Relaxed structures: Y3CuGa2Al3

Films of Y3CuGa2Al3 with (10-10) faces were cut to different thicknesses. Each has the bulk's composition, and bare surfaces. Indices refer to the conventional cell of the ordered crystal (P-62m). The in-plane lattice was held at the bulk's, and all atoms relaxed.

Y3CuGa2Al3 (P-62m), relaxed in PBEsol:
{"group": "P-62m", "cell": {"a": 6.903, "c": 4.205}, "sites": [["Al", "3g", 0, 0.7645, 0.5], ["Cu", "1a", 0, 0, 0], ["Ga", "2d", "1/3", "2/3", 0.5], ["Y", "3f", 0, 0.4106, 0]]}

Y3CuGa2Al3 (P-62m), relaxed in r2SCAN+rVV10:
{"group": "P-62m", "cell": {"a": 6.927, "c": 4.241}, "sites": [["Al", "3g", 0, 0.7654, 0.5], ["Cu", "1a", 0, 0, 0], ["Ga", "2d", "1/3", "2/3", 0.5], ["Y", "3f", 0, 0.4109, 0]]}

The (10-10) surface of Y3CuGa2Al3 (P-62m), 6.0 Å film, relaxed in r2SCAN:
9
Lattice="6.9477 0 0 0 4.2515 0 0 0 17.9097" pbc="T T F"
Y 4.865 0 6.53
Ga 6.946 2.126 6.823
Al 2.665 2.126 7.586
Y 0.65 0 8.955
Cu 3.497 0 8.955
Al 5.112 2.126 8.955
Al 2.665 2.126 10.323
Ga 6.946 2.126 11.087
Y 4.865 0 11.379

The (10-10) surface of Y3CuGa2Al3 (P-62m), 6.0 Å film, relaxed in PBEsol:
9
Lattice="6.9031 0 0 0 4.2049 0 0 0 17.9097" pbc="T T F"
Y 4.825 0 6.564
Ga 0.004 2.102 6.841
Al 2.646 2.102 7.581
Y 0.651 0 8.955
Cu 3.469 0 8.955
Al 5.09 2.102 8.955
Al 2.646 2.102 10.328
Ga 0.004 2.102 11.069
Y 4.825 0 11.345

The (10-10) surface of Y3CuGa2Al3 (P-62m), 6.0 Å film, relaxed in r2SCAN+rVV10:
9
Lattice="6.9271 0 0 0 4.2405 0 0 0 17.9097" pbc="T T F"
Y 4.848 0 6.527
Ga 6.926 2.12 6.828
Al 2.656 2.12 7.586
Y 0.647 0 8.955
Cu 3.49 0 8.955
Al 5.1 2.12 8.955
Al 2.656 2.12 10.323
Ga 6.926 2.12 11.081
Y 4.848 0 11.383

The (10-10) surface of Y3CuGa2Al3 (P-62m), 12.0 Å film, relaxed in r2SCAN:
18
Lattice="6.9477 0 0 0 4.2515 0 0 0 23.888" pbc="T T F"
Y 4.83 0 6.537
Ga 6.902 2.126 6.81
Al 2.675 2.126 7.576
Y 0.634 0 8.859
Al 5.125 2.126 8.93
Cu 3.48 0 9.007
Al 2.669 2.126 10.359
Ga 0.018 2.126 10.926
Y 4.931 0 11.44
Y 1.457 0 12.448
Ga 3.492 2.126 12.962
Al 6.143 2.126 13.529
Cu 0.006 0 14.881
Y 4.107 0 15.029
Al 1.652 2.126 14.957
Al 6.149 2.126 16.312
Ga 3.428 2.126 17.078
Y 1.356 0 17.351

The (10-10) surface of Y3CuGa2Al3 (P-62m), 12.0 Å film, relaxed in PBEsol:
18
Lattice="6.9031 0 0 0 4.2049 0 0 0 23.888" pbc="T T F"
Y 4.794 0 6.586
Ga 6.867 2.102 6.834
Al 2.653 2.102 7.589
Y 0.631 0 8.881
Al 5.097 2.102 8.95
Cu 3.457 0 9.03
Al 2.648 2.102 10.377
Ga 0.018 2.102 10.931
Y 4.899 0 11.44
Y 1.447 0 12.447
Ga 3.47 2.102 12.957
Al 6.099 2.102 13.511
Cu 0.005 0 14.858
Al 1.646 2.102 14.938
Y 4.083 0 15.007
Al 6.105 2.102 16.299
Ga 3.416 2.102 17.054
Y 1.342 0 17.302

The (10-10) surface of Y3CuGa2Al3 (P-62m), 12.0 Å film, relaxed in r2SCAN+rVV10:
18
Lattice="6.9271 0 0 0 4.2405 0 0 0 23.888" pbc="T T F"
Y 4.813 0 6.54
Ga 6.886 2.12 6.819
Al 2.665 2.12 7.58
Y 0.631 0 8.867
Al 5.11 2.12 8.937
Cu 3.472 0 9.014
Al 2.662 2.12 10.363
Ga 0.018 2.12 10.927
Y 4.916 0 11.443
Y 1.453 0 12.445
Ga 3.481 2.12 12.961
Al 6.125 2.12 13.525
Cu 0.009 0 14.874
Y 4.094 0 15.021
Al 1.646 2.12 14.951
Al 6.128 2.12 16.308
Ga 3.422 2.12 17.069
Y 1.349 0 17.348

The (10-10) surface of Y3CuGa2Al3 (P-62m), 17.9 Å film, relaxed in r2SCAN:
27
Lattice="6.9477 0 0 0 4.2515 0 0 0 29.8662" pbc="T T F"
Y 4.826 0 6.528
Ga 6.9 2.126 6.799
Al 2.665 2.126 7.552
Y 0.632 0 8.844
Al 5.119 2.126 8.918
Cu 3.468 0 8.991
Al 2.658 2.126 10.335
Ga 0.005 2.126 10.913
Y 4.921 0 11.402
Y 1.445 0 12.424
Ga 3.481 2.126 12.934
Al 6.156 2.126 13.518
Cu 0.025 0 14.933
Y 4.095 0 14.933
Al 1.645 2.126 14.933
Al 6.156 2.126 16.348
Ga 3.481 2.126 16.933
Y 1.445 0 17.442
Y 4.921 0 18.464
Ga 0.005 2.126 18.953
Al 2.658 2.126 19.531
Cu 3.468 0 20.875
Al 5.119 2.126 20.948
Y 0.632 0 21.022
Al 2.665 2.126 22.314
Ga 6.9 2.126 23.067
Y 4.826 0 23.338

The (10-10) surface of Y3CuGa2Al3 (P-62m), 17.9 Å film, relaxed in PBEsol:
27
Lattice="6.9031 0 0 0 4.2049 0 0 0 29.8662" pbc="T T F"
Y 4.788 0 6.592
Ga 6.865 2.102 6.84
Al 2.643 2.102 7.584
Y 0.628 0 8.885
Cu 3.445 0 9.029
Al 5.09 2.102 8.957
Al 2.637 2.102 10.372
Ga 0.008 2.102 10.936
Y 4.89 0 11.419
Y 1.435 0 12.443
Ga 3.46 2.102 12.944
Al 6.113 2.102 13.521
Cu 0.024 0 14.933
Y 4.072 0 14.933
Al 1.643 2.102 14.933
Al 6.113 2.102 16.345
Ga 3.46 2.102 16.922
Y 1.435 0 17.423
Y 4.89 0 18.447
Ga 0.008 2.102 18.93
Al 2.637 2.102 19.494
Cu 3.445 0 20.837
Al 5.09 2.102 20.909
Y 0.628 0 20.981
Al 2.643 2.102 22.282
Ga 6.865 2.102 23.026
Y 4.788 0 23.275

The (10-10) surface of Y3CuGa2Al3 (P-62m), 17.9 Å film, relaxed in r2SCAN+rVV10:
27
Lattice="6.9271 0 0 0 4.2405 0 0 0 29.8662" pbc="T T F"
Y 4.809 0 6.54
Ga 6.884 2.12 6.817
Al 2.654 2.12 7.565
Y 0.628 0 8.861
Al 5.102 2.12 8.933
Cu 3.46 0 9.006
Al 2.651 2.12 10.348
Ga 0.006 2.12 10.923
Y 4.906 0 11.412
Y 1.441 0 12.431
Ga 3.471 2.12 12.939
Al 6.138 2.12 13.521
Cu 0.025 0 14.933
Y 4.083 0 14.933
Al 1.642 2.12 14.933
Al 6.138 2.12 16.346
Ga 3.471 2.12 16.927
Y 1.441 0 17.435
Y 4.906 0 18.454
Ga 0.006 2.12 18.944
Al 2.651 2.12 19.518
Cu 3.46 0 20.861
Al 5.102 2.12 20.933
Y 0.628 0 21.005
Al 2.654 2.12 22.301
Ga 6.884 2.12 23.049
Y 4.809 0 23.327
